Relaxed point defects in MgBeSe2 (I-42d)

Each is one defect in a periodic cell, named by the atoms that it adds and removes. Nearby atoms may have rearranged, and its site needn't be the most stable one. Unless it was free, the lattice is the bulk crystal's, which may come from another functional.

Ge in place of one Se atom (Be12GeMg12Se23, charge +3, atomic moments summing to 0.5 μB), relaxed in r2SCAN:
48
Lattice="2.8222 -8.4665 -5.3575 2.8222 8.4665 -5.3575 8.4665 -2.8222 5.3575" pbc="T T T"
Ge 6.374 0.951 -8.261
Mg 5.621 -2.881 -8.233
Be 8.871 -0.315 -7.637
Mg 5.029 3.592 -7.166
Se 4.255 -4.487 -6.777
Se 7.009 -1.145 -6.786
Se 4.287 1.085 -6.802
Be 5.948 -5.289 -5.752
Mg 2.853 -2.835 -5.388
Mg 8.57 -2.95 -5.292
Be 5.635 -0.012 -5.269
Se 4.532 4.176 -4.198
Se 12.355 -4.299 -4.075
Se 10.161 -1.42 -4.057
Se 6.827 1.389 -4.077
Se 6.779 -4.28 -4.039
Se 4.496 -1.423 -4.046
Be 11.193 -2.913 -2.77
Be 5.682 2.79 -2.779
Mg 8.514 -5.703 -2.738
Be 5.682 -2.761 -2.723
Mg 2.831 -0.009 -2.719
Mg 8.497 -0.007 -2.728
Se 7.055 3.976 -1.452
Se 9.874 -4.016 -1.374
Se 7.094 -1.653 -1.4
Se 4.263 1.671 -1.424
Se 9.908 1.669 -1.412
Se 9.916 -9.591 -1.347
Se 7.145 -7.292 -1.252
Se 4.365 -3.841 -1.262
Se 1.449 -1.65 -1.337
Be 8.45 -2.856 -0.078
Mg 5.707 0.021 -0.072
Be 8.432 2.773 -0.105
Mg 11.129 5.526 -0.111
Mg 5.664 -5.627 0.009
Be 2.895 -2.709 0.026
Be 8.564 -8.486 0.056
Mg 11.087 0.007 0.077
Se 7.333 -4.218 1.305
Se 9.588 -1.496 1.321
Se 3.986 -1.288 1.346
Se 7.346 1.38 1.278
Se 9.682 -7.045 1.361
Be 8.465 -5.601 2.612
Mg 5.693 -2.797 2.627
Be 8.479 -0.037 2.609
